Relaxed structures: P63/mmc MoTe2(0001) on I4/mmm Ca2ZnN2(001)

6 cells of MoTe2(0001) on 5 of Ca2ZnN2(001), with [11-20] along [010]; the film is strained by +0.5% and −3.3% in the plane and +1.3% along its normal. The learned potential PET-MAD placed the film on the substrate, for up to three pairs of terminations. DFT then relaxed up to 6 Å on each side of the interface, with the rest of the substrate held and the rest of the film rigid, and the same atoms of each slab alone.

The interface (40 Ca, 24 Mo, 40 N, 48 Te and 20 Zn atoms), relaxed in r2SCAN+rVV10:
172
Lattice="3.5633 0 0 0 17.8163 0 0 0 64.8" pbc="T T F"
Ca 0.001 0.002 6.762
Ca 0.001 3.565 6.762
Ca 0.001 7.128 6.762
Ca 0.001 10.691 6.762
Ca 0.001 14.255 6.762
N 1.78 1.784 7.004
N 1.78 5.347 7.004
N 1.78 8.911 7.004
N 1.78 12.474 7.004
N 1.78 16.037 7.004
Zn 1.783 1.784 8.83
Zn 1.783 5.347 8.83
Zn 1.783 8.91 8.83
Zn 1.783 12.473 8.83
Zn 1.783 16.037 8.83
N 1.784 1.78 10.65
N 1.784 5.343 10.65
N 1.784 8.906 10.65
N 1.784 12.469 10.65
N 1.784 16.033 10.65
Ca 0 -0.001 10.853
Ca 0 3.562 10.853
Ca 0 7.126 10.853
Ca 0 10.689 10.853
Ca 0 14.252 10.853
Ca 1.782 1.782 13.019
Ca 1.782 5.345 13.019
Ca 1.782 8.908 13.019
Ca 1.782 12.471 13.019
Ca 1.782 16.035 13.019
N 0 0 13.232
N 0 3.563 13.232
N 0 7.127 13.232
N 0 10.69 13.232
N 0 14.253 13.232
Zn 0 0 15.058
Zn 0 3.563 15.058
Zn 0 7.127 15.058
Zn 0 10.69 15.058
Zn 0 14.253 15.058
N 0 0 16.885
N 0 3.563 16.885
N 0 7.127 16.885
N 0 10.69 16.885
N 0 14.253 16.885
Ca 1.782 1.782 17.097
Ca 1.782 5.345 17.097
Ca 1.782 8.908 17.097
Ca 1.782 12.471 17.097
Ca 1.782 16.035 17.097
Ca 0 0 19.284
Ca 0 3.563 19.284
Ca 0 7.127 19.284
Ca 0 10.69 19.284
Ca 0 14.253 19.284
N 1.782 1.782 19.497
N 1.782 5.345 19.497
N 1.782 8.908 19.497
N 1.782 12.471 19.497
N 1.782 16.035 19.497
Zn 1.782 1.782 21.323
Zn 1.782 5.345 21.323
Zn 1.782 8.908 21.323
Zn 1.782 12.471 21.323
Zn 1.782 16.035 21.323
N 1.782 1.782 23.149
N 1.782 5.345 23.149
N 1.782 8.908 23.149
N 1.782 12.471 23.149
N 1.782 16.035 23.149
Ca 0 0 23.362
Ca 0 3.563 23.362
Ca 0 7.127 23.362
Ca 0 10.69 23.362
Ca 0 14.253 23.362
Ca 1.78 1.78 25.547
Ca 1.78 5.342 25.545
Ca 1.78 8.907 25.542
Ca 1.78 12.471 25.547
Ca 1.78 16.033 25.548
N 0 -0.002 25.737
N 3.562 3.562 25.739
N 3.563 7.124 25.732
N 3.563 10.689 25.733
N 3.562 14.251 25.743
Zn 3.563 3.562 27.565
Zn 3.555 7.116 27.557
Zn 3.554 10.688 27.557
Zn 0.001 14.242 27.57
Zn 3.55 17.81 27.563
N 3.561 3.553 29.378
N 3.547 7.113 29.368
N 3.547 10.679 29.369
N 0 14.239 29.385
N 3.539 17.804 29.376
Ca 1.771 8.895 29.645
Ca 1.775 1.778 29.686
Ca 1.766 5.334 29.697
Ca 1.77 12.457 29.707
Ca 1.771 16.017 29.698
Te 2.264 2.821 32.947
Te 0.491 5.785 32.918
Te 2.269 8.78 32.927
Te 0.492 11.768 32.929
Te 2.263 14.743 32.957
Te 0.499 17.686 32.958
Mo 0.484 3.804 34.745
Mo 2.272 6.774 34.721
Mo 0.488 9.758 34.722
Mo 2.272 12.728 34.746
Mo 2.277 0.835 34.773
Mo 0.484 15.693 34.773
Te 0.49 5.816 36.549
Te 2.269 8.778 36.54
Te 2.267 2.847 36.574
Te 0.49 11.744 36.559
Te 2.266 14.711 36.585
Te 0.494 17.688 36.595
Te 2.264 0.829 40.063
Te 0.483 3.799 40.063
Te 2.264 6.768 40.063
Te 0.483 9.738 40.063
Te 2.264 12.707 40.063
Te 0.483 15.676 40.063
Mo 2.265 2.826 41.877
Mo 0.483 5.795 41.877
Mo 2.265 8.764 41.877
Mo 0.483 11.734 41.877
Mo 2.265 14.703 41.877
Mo 0.483 17.672 41.877
Te 2.263 0.83 43.692
Te 0.481 3.799 43.692
Te 2.263 6.769 43.692
Te 0.481 9.738 43.692
Te 2.263 12.708 43.692
Te 0.481 15.677 43.692
Te 2.282 2.831 47.272
Te 0.5 5.8 47.272
Te 2.282 8.77 47.272
Te 0.5 11.739 47.272
Te 2.282 14.708 47.272
Te 0.5 17.678 47.272
Mo 2.282 0.835 49.085
Mo 0.5 3.804 49.085
Mo 2.282 6.774 49.085
Mo 0.5 9.743 49.085
Mo 2.282 12.712 49.085
Mo 0.5 15.682 49.085
Te 2.284 2.831 50.898
Te 0.502 5.801 50.898
Te 2.284 8.77 50.898
Te 0.502 11.739 50.898
Te 2.284 14.709 50.898
Te 0.502 17.678 50.898
Te 2.289 0.81 54.402
Te 0.507 3.78 54.402
Te 2.289 6.749 54.402
Te 0.507 9.718 54.402
Te 2.289 12.688 54.402
Te 0.507 15.657 54.402
Mo 2.288 2.807 56.214
Mo 0.506 5.776 56.214
Mo 2.288 8.745 56.214
Mo 0.506 11.715 56.214
Mo 2.288 14.684 56.214
Mo 0.506 17.654 56.214
Te 2.288 0.812 58.021
Te 0.506 3.781 58.021
Te 2.288 6.751 58.021
Te 0.506 9.72 58.021
Te 2.288 12.689 58.021
Te 0.506 15.659 58.021

The strained slab of P63/mmc MoTe2(0001) alone (24 Mo and 48 Te atoms), relaxed in r2SCAN+rVV10:
72
Lattice="3.5633 0 0 0 17.8163 0 0 0 38.4" pbc="T T F"
Te 2.264 2.829 6.662
Te 0.481 5.798 6.662
Te 2.263 8.767 6.662
Te 0.481 11.737 6.662
Te 2.263 14.706 6.662
Te 0.481 17.675 6.662
Mo 2.261 0.833 8.469
Mo 0.479 3.802 8.469
Mo 2.26 6.771 8.469
Mo 0.479 9.741 8.469
Mo 2.261 12.711 8.469
Mo 0.479 15.68 8.469
Te 2.262 2.829 10.281
Te 0.479 5.798 10.281
Te 2.261 8.767 10.281
Te 0.48 11.736 10.28
Te 2.261 14.705 10.28
Te 0.48 17.675 10.281
Te 2.269 0.803 13.78
Te 0.487 3.772 13.78
Te 2.269 6.742 13.78
Te 0.487 9.711 13.78
Te 2.269 12.681 13.78
Te 0.487 15.65 13.78
Mo 2.269 2.799 15.593
Mo 0.488 5.768 15.593
Mo 2.269 8.738 15.593
Mo 0.488 11.707 15.593
Mo 2.269 14.677 15.593
Mo 0.488 17.646 15.593
Te 2.268 0.804 17.409
Te 0.486 3.773 17.409
Te 2.268 6.742 17.409
Te 0.486 9.712 17.409
Te 2.268 12.681 17.409
Te 0.486 15.65 17.409
Te 2.287 2.804 20.988
Te 0.505 5.774 20.988
Te 2.287 8.743 20.988
Te 0.505 11.712 20.988
Te 2.287 14.682 20.988
Te 0.505 17.651 20.988
Mo 2.287 0.808 22.802
Mo 0.505 3.778 22.802
Mo 2.287 6.747 22.802
Mo 0.505 9.716 22.802
Mo 2.287 12.686 22.802
Mo 0.505 15.655 22.802
Te 2.288 2.805 24.615
Te 0.507 5.774 24.615
Te 2.288 8.743 24.615
Te 0.507 11.713 24.615
Te 2.288 14.682 24.615
Te 0.507 17.652 24.615
Te 2.293 0.784 28.119
Te 0.512 3.753 28.119
Te 2.293 6.723 28.119
Te 0.512 9.692 28.119
Te 2.293 12.661 28.119
Te 0.512 15.631 28.119
Mo 2.292 2.78 29.931
Mo 0.51 5.75 29.931
Mo 2.292 8.719 29.931
Mo 0.51 11.688 29.931
Mo 2.292 14.658 29.931
Mo 0.51 17.627 29.931
Te 2.293 0.785 31.738
Te 0.511 3.755 31.738
Te 2.293 6.724 31.738
Te 0.511 9.694 31.738
Te 2.293 12.663 31.738
Te 0.511 15.632 31.738
